Relaxed structures from a DFT study of the etch step *Hf + *OH + HF(g) → *Hf-F + H2O(g) (HF turning OH into H2O) on hydroxylated monoclinic HfO2(-111), with 2.3 terminal OH and 2.3 bridging OH per nm²

They can include metastable forms and reference structures, such as a clean host or a free molecule. Learned potentials proposed many of the starting structures, and made any amorphous part.

A slab (FH13Hf36O78), relaxed in r2SCAN+rVV10 with the first 45 atoms held:
128
Lattice="11.8704 0 0 -4.9449 11.0328 0 0 0 25" pbc="T T F"
H 5.751 0.775 6.004
H 0.148 4.439 6
H 6.411 8.122 6.001
O 6.536 0.742 6.556
O 0.933 4.409 6.553
O 7.196 8.091 6.554
H 7.313 2.317 6.789
H 1.708 5.995 6.787
H -3.897 9.674 6.787
O 7.827 3.063 7.194
O 2.221 6.74 7.193
O -3.384 10.418 7.194
O 10.59 0.437 7.717
O 4.985 4.115 7.717
O -0.62 7.793 7.717
O 4.18 0.523 7.891
O -1.425 4.201 7.891
O 4.84 7.878 7.891
O 1.743 1.992 8.309
Hf 9.5 2.307 8.263
O 8.008 5.67 8.308
Hf 3.895 5.984 8.263
O 2.403 9.348 8.307
Hf -1.71 9.662 8.263
Hf 6.26 0.164 8.485
O 8.253 0.694 8.528
Hf 3.756 2.563 8.468
Hf 0.655 3.841 8.484
O 2.648 4.372 8.528
Hf -1.849 6.241 8.467
Hf 6.92 7.519 8.484
O -2.957 8.05 8.527
Hf 4.416 9.918 8.467
Hf 0.508 0.409 8.787
Hf 6.774 4.087 8.787
Hf 1.168 7.764 8.787
O 5.817 2.115 9.188
O 0.213 5.793 9.187
O 6.478 9.47 9.187
O -0.555 2.245 9.378
O 5.71 5.923 9.378
O 0.105 9.6 9.378
O 8.502 3.201 9.729
O 2.897 6.879 9.728
O -2.708 10.556 9.728
O 3.7 2.772 10.433
O -1.907 6.453 10.444
O 4.366 10.123 10.433
O 6.614 0.152 10.776
O 1.004 3.839 10.802
O 7.287 7.502 10.805
O 0.206 0.295 10.942
O 6.468 3.979 10.939
O 0.867 7.655 10.945
Hf 5.492 1.974 11.293
Hf -0.146 5.675 11.33
Hf 6.167 9.33 11.298
Hf -0.269 2.282 11.544
Hf 6.003 5.96 11.547
Hf 0.392 9.636 11.543
O 4.218 0.416 11.594
O -1.39 4.084 11.61
O 4.889 7.772 11.596
O 9.626 1.681 11.675
O 4.015 5.361 11.673
Hf 2.917 7.19 11.736
O -1.577 9.033 11.7
Hf 8.504 3.493 11.753
Hf -2.697 10.843 11.751
Hf 8.363 0.122 11.976
Hf 2.759 3.789 11.971
Hf -2.817 7.453 12.042
O 1.771 1.796 12.344
O 2.432 9.164 12.339
O 8.023 5.469 12.371
O 7.225 1.945 12.498
O 1.641 5.638 12.526
O -3.965 9.298 12.527
O 5.209 10.354 12.848
O 4.541 2.999 12.853
O -1.073 6.625 12.907
O -0.268 2.552 13.577
O 5.954 6.204 13.584
O 0.398 9.961 13.561
O 8.786 3.495 13.904
O 3.237 7.224 13.883
O -2.41 10.909 13.914
O 2.414 3.665 14.084
O -3.187 7.325 14.145
O 3.093 11.032 14.078
Hf 1.471 1.675 14.49
Hf 7.727 5.351 14.513
Hf 2.131 9.064 14.486
Hf 1.986 5.652 14.669
O 5.585 1.418 14.763
Hf 7.581 1.931 14.808
Hf 4.481 3.219 14.815
O 0.036 5.05 14.841
O 0.917 7.477 14.835
O 6.247 8.752 14.758
Hf -3.619 9.288 14.81
Hf 5.15 10.574 14.81
O 0.238 0.097 14.994
Hf -1.278 3.472 15.034
O 6.485 3.783 15.013
Hf -1.123 6.901 15.01
Hf 5.006 7.161 15.044
Hf -0.604 10.836 15.034
O 9.665 1.575 15.414
O 3.948 5.267 15.45
O -1.556 8.979 15.382
O 3.246 1.683 15.581
O 9.488 5.25 15.553
O 3.912 9.024 15.574
O 0.393 2.652 16.124
O 6.662 6.386 16.106
O 1.079 10.067 16.085
H 7.186 7.133 16.505
H 1.595 10.809 16.498
H 0.903 3.288 16.64
O 7.314 1.332 16.734
O 7.982 8.67 16.732
O 1.599 5.551 16.889
F -0.583 6.749 16.977
H 0.731 6.05 17.079
H 8.107 1.296 17.275
H -3.096 8.595 17.272
H 2.28 5.814 17.514

A slab (FH13Hf36O78), relaxed in r2SCAN+rVV10 with the first 45 atoms held:
128
Lattice="11.8704 0 0 -4.9449 11.0328 0 0 0 25" pbc="T T F"
H 5.751 0.775 6.004
H 0.148 4.439 6
H 6.411 8.122 6.001
O 6.536 0.742 6.556
O 0.933 4.409 6.553
O 7.196 8.091 6.554
H 7.313 2.317 6.789
H 1.708 5.995 6.787
H -3.897 9.674 6.787
O 7.827 3.063 7.194
O 2.221 6.74 7.193
O -3.384 10.418 7.194
O 10.59 0.437 7.717
O 4.985 4.115 7.717
O -0.62 7.793 7.717
O 4.18 0.523 7.891
O -1.425 4.201 7.891
O 4.84 7.878 7.891
O 1.743 1.992 8.309
Hf 9.5 2.307 8.263
O 8.008 5.67 8.308
Hf 3.895 5.984 8.263
O 2.403 9.348 8.307
Hf -1.71 9.662 8.263
Hf 6.26 0.164 8.485
O 8.253 0.694 8.528
Hf 3.756 2.563 8.468
Hf 0.655 3.841 8.484
O 2.648 4.372 8.528
Hf -1.849 6.241 8.467
Hf 6.92 7.519 8.484
O -2.957 8.05 8.527
Hf 4.416 9.918 8.467
Hf 0.508 0.409 8.787
Hf 6.774 4.087 8.787
Hf 1.168 7.764 8.787
O 5.817 2.115 9.188
O 0.213 5.793 9.187
O 6.478 9.47 9.187
O -0.555 2.245 9.378
O 5.71 5.923 9.378
O 0.105 9.6 9.378
O 8.502 3.201 9.729
O 2.897 6.879 9.728
O -2.708 10.556 9.728
O 3.701 2.778 10.436
O -1.904 6.452 10.436
O 4.363 10.128 10.434
O 6.615 0.153 10.783
O 1.009 3.827 10.789
O 7.28 7.503 10.791
O 0.206 0.3 10.94
O 6.47 3.977 10.941
O 0.864 7.656 10.941
Hf 5.49 1.98 11.296
Hf -0.117 5.658 11.303
Hf 6.153 9.331 11.297
Hf -0.267 2.282 11.546
Hf 6.002 5.957 11.549
Hf 0.393 9.636 11.541
O 4.219 0.416 11.598
O -1.382 4.088 11.611
O 4.886 7.768 11.604
O 9.629 1.682 11.681
O 4.025 5.358 11.688
Hf 2.909 7.169 11.748
O -1.579 9.036 11.698
Hf -2.7 10.851 11.746
Hf 8.51 3.493 11.755
Hf 8.362 0.124 11.983
Hf 2.753 3.799 11.995
Hf -2.843 7.465 11.999
O 2.439 9.151 12.34
O 1.768 1.799 12.351
O 8.037 5.467 12.359
O 7.234 1.95 12.508
O 1.633 5.63 12.501
O -3.972 9.304 12.51
O 4.541 2.992 12.858
O -1.07 6.647 12.866
O 5.211 10.358 12.851
O -0.273 2.555 13.583
O 6.004 6.239 13.577
O 0.419 9.955 13.56
O 8.811 3.518 13.923
O 3.223 7.222 13.914
O -2.412 10.902 13.907
O 2.406 3.661 14.103
O -3.179 7.331 14.099
O 3.093 11.018 14.084
Hf 1.476 1.686 14.5
Hf 7.735 5.354 14.516
Hf 2.153 9.041 14.474
O 5.609 1.384 14.779
Hf 7.595 1.917 14.828
Hf 4.497 3.215 14.82
O 0 5.08 14.821
Hf 2.011 5.628 14.808
Hf -1.121 6.888 14.846
O 6.255 8.753 14.758
Hf -3.622 9.289 14.797
Hf 5.157 10.569 14.816
O 0.899 7.48 14.861
O 0.244 0.101 15.001
Hf -1.264 3.475 15.041
O 6.518 3.763 15.013
Hf -0.614 10.84 15.006
Hf 5.014 7.143 15.05
O 4.09 5.224 15.324
O -1.547 8.959 15.343
O 9.674 1.574 15.422
O 3.259 1.663 15.57
O -2.355 5.324 15.583
O 3.919 9.027 15.578
O 0.426 2.701 16.122
O 6.689 6.386 16.105
O 0.995 9.954 16.148
H 7.21 7.132 16.505
H 0.965 3.378 16.567
H 1.522 10.678 16.575
O 7.318 1.252 16.733
O -3.872 8.68 16.722
O 1.878 5.423 16.789
H 0.091 8.243 16.911
F -0.365 7.457 17.19
H 8.104 1.224 17.285
H 1.107 5.74 17.267
H -3.085 8.621 17.27

A slab (FH13Hf36O78), relaxed in r2SCAN+rVV10 with the first 45 atoms held:
128
Lattice="11.8704 0 0 -4.9449 11.0328 0 0 0 25" pbc="T T F"
H 5.751 0.775 6.004
H 0.148 4.439 6
H 6.411 8.122 6.001
O 6.536 0.742 6.556
O 0.933 4.409 6.553
O 7.196 8.091 6.554
H 7.313 2.317 6.789
H 1.708 5.995 6.787
H -3.897 9.674 6.787
O 7.827 3.063 7.194
O 2.221 6.74 7.193
O -3.384 10.418 7.194
O 10.59 0.437 7.717
O 4.985 4.115 7.717
O -0.62 7.793 7.717
O 4.18 0.523 7.891
O -1.425 4.201 7.891
O 4.84 7.878 7.891
O 1.743 1.992 8.309
Hf 9.5 2.307 8.263
O 8.008 5.67 8.308
Hf 3.895 5.984 8.263
O 2.403 9.348 8.307
Hf -1.71 9.662 8.263
Hf 6.26 0.164 8.485
O 8.253 0.694 8.528
Hf 3.756 2.563 8.468
Hf 0.655 3.841 8.484
O 2.648 4.372 8.528
Hf -1.849 6.241 8.467
Hf 6.92 7.519 8.484
O -2.957 8.05 8.527
Hf 4.416 9.918 8.467
Hf 0.508 0.409 8.787
Hf 6.774 4.087 8.787
Hf 1.168 7.764 8.787
O 5.817 2.115 9.188
O 0.213 5.793 9.187
O 6.478 9.47 9.187
O -0.555 2.245 9.378
O 5.71 5.923 9.378
O 0.105 9.6 9.378
O 8.502 3.201 9.729
O 2.897 6.879 9.728
O -2.708 10.556 9.728
O 3.706 2.768 10.434
O -1.905 6.451 10.432
O 4.358 10.131 10.444
O 6.627 0.147 10.805
O 1.008 3.829 10.777
O 7.27 7.516 10.801
O 0.207 0.3 10.945
O 6.472 3.973 10.943
O 0.863 7.657 10.938
Hf 5.507 1.975 11.298
Hf -0.113 5.652 11.292
Hf 6.12 9.352 11.331
Hf -0.268 2.281 11.543
Hf 5.997 5.96 11.543
Hf 0.397 9.638 11.547
O 4.229 0.417 11.597
O -1.388 4.094 11.593
O 4.875 7.761 11.611
O 9.634 1.678 11.7
O 4.021 5.358 11.676
O -1.59 9.039 11.674
Hf -2.688 10.867 11.735
Hf 8.513 3.488 11.751
Hf 2.899 7.17 11.753
Hf 8.394 0.097 12.043
Hf 2.758 3.8 11.976
Hf -2.846 7.467 11.972
O 1.772 1.809 12.339
O 8.036 5.474 12.343
O 2.418 9.146 12.371
O 7.245 1.943 12.528
O 1.62 5.623 12.498
O -3.964 9.316 12.526
O 4.549 2.999 12.849
O -1.064 6.677 12.852
O 5.192 10.302 12.906
O -0.262 2.606 13.561
O 5.996 6.228 13.577
O 0.35 9.883 13.584
O 8.8 3.554 13.913
O 3.181 7.172 13.904
O -2.368 10.902 13.883
O 2.433 3.677 14.078
O -3.191 7.342 14.085
O 3.078 11.002 14.146
Hf 1.471 1.709 14.484
Hf 7.737 5.353 14.49
Hf 2.122 9.028 14.513
Hf -3.619 9.33 14.67
O 0.256 0.122 14.834
O 5.587 1.396 14.76
Hf 7.592 1.934 14.81
Hf 4.49 3.218 14.81
O -0.02 5.095 14.764
Hf 1.976 5.609 14.808
Hf -1.123 6.897 14.814
O 6.302 8.728 14.845
Hf -1.264 3.481 15.033
O 6.504 3.775 14.993
Hf 4.987 7.149 15.033
O 0.88 7.46 15.014
Hf 5.141 10.579 15.012
Hf -0.598 10.838 15.044
O 9.654 1.625 15.381
O 4.061 5.252 15.413
O -1.656 8.944 15.45
O 3.252 1.669 15.575
O -2.358 5.361 15.581
O 3.884 8.927 15.552
O 0.419 2.712 16.085
O 6.658 6.329 16.124
O 1.057 10.063 16.107
H 0.935 3.451 16.5
H 1.581 10.809 16.505
H 7.168 6.961 16.644
O 7.322 1.315 16.732
O 1.707 5.012 16.735
O -4.005 9.236 16.89
F 5.678 10.431 16.977
H 6.998 9.734 17.079
H 8.114 1.239 17.272
H 2.501 4.975 17.275
H -3.323 9.499 17.516

A slab (FH11Hf36O77), relaxed in r2SCAN+rVV10 with the first 45 atoms held:
125
Lattice="11.8704 0 0 -4.9449 11.0328 0 0 0 25" pbc="T T F"
H 5.751 0.775 6.004
H 0.148 4.439 6
H 6.411 8.122 6.001
O 6.536 0.742 6.556
O 0.933 4.409 6.553
O 7.196 8.091 6.554
H 7.313 2.317 6.789
H 1.708 5.995 6.787
H -3.897 9.674 6.787
O 7.827 3.063 7.194
O 2.221 6.74 7.193
O -3.384 10.418 7.194
O 10.59 0.437 7.717
O 4.985 4.115 7.717
O -0.62 7.793 7.717
O 4.18 0.523 7.891
O -1.425 4.201 7.891
O 4.84 7.878 7.891
O 1.743 1.992 8.309
Hf 9.5 2.307 8.263
O 8.008 5.67 8.308
Hf 3.895 5.984 8.263
O 2.403 9.348 8.307
Hf -1.71 9.662 8.263
Hf 6.26 0.164 8.485
O 8.253 0.694 8.528
Hf 3.756 2.563 8.468
Hf 0.655 3.841 8.484
O 2.648 4.372 8.528
Hf -1.849 6.241 8.467
Hf 6.92 7.519 8.484
O -2.957 8.05 8.527
Hf 4.416 9.918 8.467
Hf 0.508 0.409 8.787
Hf 6.774 4.087 8.787
Hf 1.168 7.764 8.787
O 5.817 2.115 9.188
O 0.213 5.793 9.187
O 6.478 9.47 9.187
O -0.555 2.245 9.378
O 5.71 5.923 9.378
O 0.105 9.6 9.378
O 8.502 3.201 9.729
O 2.897 6.879 9.728
O -2.708 10.556 9.728
O 3.707 2.787 10.428
O -1.91 6.452 10.434
O 4.372 10.137 10.441
O 6.623 0.141 10.798
O 1.009 3.838 10.775
O 7.285 7.524 10.804
O 6.471 3.982 10.938
O 0.861 7.662 10.944
O 0.202 0.293 10.951
Hf 5.498 1.978 11.29
Hf -0.111 5.654 11.284
Hf 6.151 9.334 11.296
Hf -0.263 2.286 11.548
Hf 5.996 5.966 11.545
O 4.223 0.417 11.552
O -1.388 4.085 11.582
O 4.878 7.767 11.559
Hf 0.376 9.643 11.587
O 9.641 1.657 11.725
O 4.035 5.372 11.713
O -1.601 9.039 11.693
Hf -2.691 10.882 11.737
Hf 8.515 3.482 11.754
Hf 2.901 7.186 11.758
Hf 8.354 0.102 12.002
Hf 2.756 3.809 11.974
Hf -2.845 7.469 12.001
O 1.773 1.826 12.328
O 8.026 5.458 12.355
O 2.409 9.155 12.373
O 7.236 1.946 12.504
O 1.629 5.641 12.496
O -3.972 9.321 12.571
O 4.55 2.992 12.832
O -1.073 6.648 12.839
O 5.174 10.225 12.894
O -0.243 2.623 13.561
O 6.037 6.364 13.582
O 0.36 9.941 13.619
O -2.317 10.948 13.83
O 8.822 3.517 13.921
O 3.223 7.219 13.917
O 2.45 3.699 14.064
O -3.212 7.334 14.104
O 3.088 11.026 14.1
Hf 1.502 1.716 14.501
Hf 7.766 5.356 14.49
Hf 2.099 9.06 14.519
O 0.214 0.152 14.698
Hf -3.531 9.391 14.712
O 5.583 1.39 14.796
Hf 7.574 1.92 14.812
Hf 4.512 3.233 14.788
O 0.018 5.058 14.779
Hf 2.007 5.621 14.809
Hf -1.101 6.856 14.796
Hf 5.173 10.589 14.838
O 6.515 3.785 14.938
Hf -1.241 3.463 15.042
O 0.917 7.446 14.994
Hf 5.02 7.171 15.069
O 6.422 8.819 15.218
Hf -0.69 10.843 15.161
O -1.523 8.811 15.253
O 9.687 1.554 15.412
O 4.096 5.303 15.409
O 3.939 9.01 15.543
O 3.284 1.761 15.552
O -2.346 5.325 15.583
O 0.43 2.684 16.101
O 6.662 6.259 16.14
O 1.055 10.065 16.137
F -2.76 10.559 16.308
H 0.954 3.421 16.512
H 1.569 10.806 16.542
O 1.752 4.991 16.727
H 7.177 6.83 16.717
O 7.329 1.381 16.753
H 8.126 1.346 17.287
H 2.544 4.949 17.268

A slab (FH11Hf36O77), relaxed in r2SCAN+rVV10 with the first 45 atoms held:
125
Lattice="11.8704 0 0 -4.9449 11.0328 0 0 0 25" pbc="T T F"
H 5.751 0.775 6.004
H 0.148 4.439 6
H 6.411 8.122 6.001
O 6.536 0.742 6.556
O 0.933 4.409 6.553
O 7.196 8.091 6.554
H 7.313 2.317 6.789
H 1.708 5.995 6.787
H -3.897 9.674 6.787
O 7.827 3.063 7.194
O 2.221 6.74 7.193
O -3.384 10.418 7.194
O 10.59 0.437 7.717
O 4.985 4.115 7.717
O -0.62 7.793 7.717
O 4.18 0.523 7.891
O -1.425 4.201 7.891
O 4.84 7.878 7.891
O 1.743 1.992 8.309
Hf 9.5 2.307 8.263
O 8.008 5.67 8.308
Hf 3.895 5.984 8.263
O 2.403 9.348 8.307
Hf -1.71 9.662 8.263
Hf 6.26 0.164 8.485
O 8.253 0.694 8.528
Hf 3.756 2.563 8.468
Hf 0.655 3.841 8.484
O 2.648 4.372 8.528
Hf -1.849 6.241 8.467
Hf 6.92 7.519 8.484
O -2.957 8.05 8.527
Hf 4.416 9.918 8.467
Hf 0.508 0.409 8.787
Hf 6.774 4.087 8.787
Hf 1.168 7.764 8.787
O 5.817 2.116 9.188
O 0.213 5.793 9.187
O 6.478 9.47 9.187
O -0.556 2.245 9.378
O 5.71 5.923 9.378
O 0.104 9.6 9.378
O 8.502 3.201 9.728
O 2.897 6.879 9.728
O -2.708 10.556 9.728
O 3.704 2.754 10.433
O -1.906 6.436 10.44
O 4.356 10.125 10.429
O 6.613 0.154 10.782
O 1.006 3.846 10.805
O 7.276 7.494 10.794
O 0.2 0.304 10.946
O 6.467 3.978 10.939
O 0.863 7.644 10.939
Hf 5.503 1.971 11.296
Hf -0.131 5.656 11.288
Hf 6.159 9.341 11.289
Hf 0.39 9.631 11.544
O 4.229 0.408 11.619
Hf -0.273 2.29 11.615
O -1.387 4.094 11.615
Hf 5.991 5.948 11.555
O 4.888 7.767 11.59
O 9.631 1.688 11.707
O 3.999 5.358 11.674
Hf 2.924 7.201 11.727
O -1.581 9.02 11.676
Hf -2.701 10.844 11.749
Hf 8.517 3.499 11.769
Hf 8.36 0.123 11.981
Hf 2.768 3.765 11.965
Hf -2.853 7.471 11.993
O 1.783 1.786 12.333
O 2.421 9.158 12.327
O 8.017 5.472 12.369
O 7.244 1.96 12.5
O 1.623 5.638 12.543
O -3.976 9.308 12.489
O 4.555 2.999 12.845
O 5.194 10.343 12.83
O -1.037 6.642 12.882
O -0.229 2.607 13.633
O 5.923 6.17 13.595
O 0.365 9.865 13.576
O 3.218 7.234 13.865
O -2.408 10.863 13.914
O 8.799 3.55 13.987
O 2.437 3.651 14.06
O -3.195 7.36 14.059
O 3.041 10.991 14.061
Hf 1.456 1.661 14.49
Hf 7.721 5.362 14.519
Hf 2.137 9.058 14.499
Hf 1.984 5.633 14.602
O 5.591 1.389 14.716
O 6.247 8.71 14.723
Hf 7.607 1.927 14.803
Hf 4.486 3.19 14.813
Hf -1.102 6.924 14.842
Hf -3.632 9.268 14.809
Hf 5.141 10.557 14.791
O 0.239 0.059 14.987
O 6.467 3.781 15.013
O 0.948 7.454 15.013
Hf -0.6 10.827 15.033
O 0.084 5.111 15.078
Hf 4.985 7.153 15.06
O 9.666 1.484 15.25
Hf -1.302 3.505 15.273
O -1.549 8.92 15.428
O 3.848 5.287 15.489
O -2.355 5.447 15.515
O 3.272 1.643 15.562
O 3.914 9.006 15.577
O 0.528 2.629 16.088
O 6.644 6.381 16.11
O 1.084 10.081 16.094
H 7.161 7.121 16.525
H 1.604 10.814 16.511
O 7.332 1.377 16.722
O 7.943 8.68 16.732
H 0.446 2.294 16.984
F 10.058 3.342 17.14
H 8.088 1.481 17.309
H -3.151 8.631 17.296

A slab (FH11Hf36O77), relaxed in r2SCAN+rVV10 with the first 45 atoms held:
125
Lattice="11.8704 0 0 -4.9449 11.0328 0 0 0 25" pbc="T T F"
H 5.75 0.78 6
H 0.15 4.44 6
H 6.41 8.12 6
O 6.54 0.74 6.56
O 0.93 4.41 6.55
O 7.2 8.09 6.55
H 7.31 2.32 6.79
H 1.71 6 6.79
H -3.9 9.67 6.79
O 7.83 3.06 7.19
O 2.22 6.74 7.19
O -3.38 10.42 7.19
O 10.59 0.44 7.72
O 4.99 4.11 7.72
O -0.62 7.79 7.72
O 4.18 0.52 7.89
O -1.43 4.2 7.89
O 4.84 7.88 7.89
O 1.74 1.99 8.31
Hf 9.5 2.31 8.26
O 8.01 5.67 8.31
Hf 3.9 5.98 8.26
O 2.4 9.35 8.31
Hf -1.71 9.66 8.26
Hf 6.26 0.16 8.48
O 8.25 0.69 8.53
Hf 3.76 2.56 8.47
Hf 0.65 3.84 8.48
O 2.65 4.37 8.53
Hf -1.85 6.24 8.47
Hf 6.92 7.52 8.48
O -2.96 8.05 8.53
Hf 4.42 9.92 8.47
Hf 0.51 0.41 8.79
Hf 6.77 4.09 8.79
Hf 1.17 7.76 8.79
O 5.82 2.12 9.19
O 0.21 5.79 9.19
O 6.48 9.47 9.19
O -0.56 2.25 9.38
O 5.71 5.92 9.38
O 0.1 9.6 9.38
O 8.5 3.2 9.73
O 2.9 6.88 9.73
O -2.71 10.56 9.73
O 3.698 2.764 10.436
O -1.907 6.444 10.438
O 4.36 10.118 10.437
O 6.612 0.146 10.787
O 1.007 3.826 10.788
O 7.274 7.504 10.793
O 0.205 0.299 10.941
O 6.47 3.978 10.941
O 0.865 7.653 10.939
Hf 5.491 1.976 11.298
Hf -0.115 5.653 11.301
Hf 6.151 9.332 11.301
Hf -0.268 2.277 11.549
Hf 0.392 9.631 11.548
O 4.224 0.413 11.617
O -1.381 4.09 11.623
Hf 5.998 5.954 11.553
O 4.887 7.767 11.627
O 9.625 1.68 11.676
O 4.021 5.359 11.678
O -1.587 9.037 11.681
Hf 8.511 3.491 11.752
Hf 2.906 7.171 11.754
Hf -2.697 10.854 11.752
Hf 8.359 0.118 11.987
Hf 2.755 3.796 11.988
Hf -2.849 7.471 11.992
O 1.769 1.796 12.356
O 8.037 5.468 12.358
O 2.431 9.146 12.357
O 7.236 1.949 12.503
O 1.632 5.629 12.505
O -3.972 9.307 12.516
O 4.551 3.008 12.848
O 5.213 10.368 12.846
O -1.059 6.682 12.853
O -0.281 2.528 13.581
O 5.986 6.2 13.584
O 0.388 9.899 13.576
O 8.802 3.519 13.924
O 3.198 7.201 13.925
O -2.412 10.889 13.922
O 2.423 3.657 14.085
O -3.194 7.327 14.094
O 3.085 11.011 14.084
Hf 1.47 1.682 14.517
Hf 7.74 5.347 14.51
Hf 2.128 9.036 14.515
O 5.595 1.39 14.74
O -0.01 5.064 14.741
O 6.249 8.741 14.724
Hf 7.589 1.922 14.811
Hf 4.494 3.21 14.813
Hf 1.983 5.601 14.811
Hf -1.115 6.888 14.819
Hf -3.615 9.285 14.788
Hf 5.153 10.564 14.811
O 0.244 0.086 15.014
Hf -1.259 3.464 15.042
O 6.508 3.768 15.01
Hf 5.002 7.147 15.033
O 0.902 7.447 15.003
Hf -0.6 10.82 15.04
O 9.664 1.563 15.407
O 4.059 5.244 15.406
O -1.546 8.917 15.354
O 3.264 1.664 15.574
O -2.344 5.333 15.575
O 3.923 9.018 15.576
O 0.418 2.711 16.102
O 6.681 6.382 16.109
O 1.075 10.065 16.099
H 0.932 3.459 16.508
H 7.201 7.081 16.549
H 1.588 10.812 16.508
O 7.302 1.33 16.733
O 1.697 5.008 16.733
F -3.865 8.776 16.678
H 8.08 1.294 17.295
H 2.475 4.973 17.295

A slab (FH11Hf36O77), relaxed in r2SCAN+rVV10 with the first 45 atoms held:
125
Lattice="11.8704 0 0 -4.9449 11.0328 0 0 0 25" pbc="T T F"
H 5.751 0.775 6.004
H 0.148 4.439 6
H 6.411 8.122 6.001
O 6.536 0.742 6.556
O 0.933 4.409 6.553
O 7.196 8.091 6.554
H 7.313 2.317 6.789
H 1.708 5.995 6.787
H -3.897 9.674 6.787
O 7.827 3.063 7.194
O 2.221 6.74 7.193
O -3.384 10.418 7.194
O 10.59 0.437 7.717
O 4.985 4.115 7.717
O -0.62 7.793 7.717
O 4.18 0.523 7.891
O -1.425 4.201 7.891
O 4.84 7.878 7.891
O 1.743 1.992 8.309
Hf 9.5 2.307 8.263
O 8.008 5.67 8.308
Hf 3.895 5.984 8.263
O 2.403 9.348 8.307
Hf -1.71 9.662 8.263
Hf 6.26 0.164 8.485
O 8.253 0.694 8.528
Hf 3.756 2.563 8.468
Hf 0.655 3.841 8.484
O 2.648 4.372 8.528
Hf -1.849 6.241 8.467
Hf 6.92 7.519 8.484
O -2.957 8.05 8.527
Hf 4.416 9.918 8.467
Hf 0.508 0.409 8.787
Hf 6.774 4.087 8.787
Hf 1.168 7.764 8.787
O 5.817 2.115 9.188
O 0.213 5.793 9.187
O 6.478 9.47 9.187
O -0.555 2.245 9.378
O 5.71 5.923 9.378
O 0.105 9.6 9.378
O 8.502 3.201 9.729
O 2.897 6.879 9.728
O -2.708 10.556 9.728
O 3.707 2.785 10.429
O -1.91 6.452 10.435
O 4.371 10.137 10.44
O 6.622 0.141 10.798
O 1.009 3.837 10.776
O 7.285 7.524 10.802
O 6.472 3.981 10.937
O 0.861 7.662 10.944
O 0.203 0.292 10.952
Hf 5.498 1.977 11.29
Hf -0.111 5.655 11.286
Hf 6.152 9.334 11.297
Hf -0.263 2.285 11.547
Hf 5.996 5.966 11.542
O 4.222 0.417 11.557
O -1.387 4.085 11.589
O 4.878 7.769 11.562
Hf 0.377 9.641 11.588
O 9.638 1.659 11.721
O 4.035 5.372 11.709
O -1.6 9.038 11.69
Hf -2.691 10.878 11.739
Hf 8.514 3.481 11.753
Hf 2.901 7.184 11.758
Hf 8.353 0.103 12.001
Hf 2.757 3.81 11.975
Hf -2.845 7.469 12.002
O 1.774 1.825 12.331
O 8.029 5.459 12.352
O 2.41 9.152 12.376
O 7.233 1.946 12.507
O 1.63 5.64 12.495
O -3.97 9.317 12.573
O 4.56 3.001 12.833
O -1.073 6.648 12.84
O 5.176 10.238 12.887
O -0.248 2.608 13.561
O 6.039 6.358 13.572
O 0.36 9.941 13.619
O -2.327 10.942 13.834
O 8.804 3.517 13.92
O 3.225 7.21 13.921
O 2.455 3.698 14.065
O -3.215 7.324 14.108
O 3.085 11.025 14.099
Hf 1.496 1.71 14.503
Hf 7.77 5.365 14.487
Hf 2.096 9.058 14.522
O 0.215 0.144 14.733
Hf -3.534 9.381 14.725
O 5.581 1.389 14.795
Hf 7.573 1.917 14.818
Hf 4.51 3.226 14.789
O 0.023 5.05 14.769
Hf 2.007 5.616 14.817
Hf -1.1 6.848 14.799
Hf 5.168 10.584 14.833
Hf -1.246 3.46 15.039
O 6.519 3.786 15.007
O 0.919 7.44 15
Hf 5.021 7.178 15.055
O -1.518 8.805 15.24
O 6.404 8.801 15.151
Hf -0.695 10.836 15.162
O 9.68 1.555 15.41
O 4.097 5.294 15.435
O 3.931 9.017 15.547
O 3.28 1.759 15.552
O -2.338 5.307 15.572
O 0.424 2.685 16.1
O 6.642 6.27 16.143
O 1.05 10.062 16.137
F -2.738 10.548 16.313
H 0.946 3.423 16.512
H 1.565 10.802 16.544
O 1.736 4.987 16.733
H 6.371 5.528 16.696
O 7.329 1.37 16.759
H 8.131 1.321 17.286
H 2.522 4.948 17.283
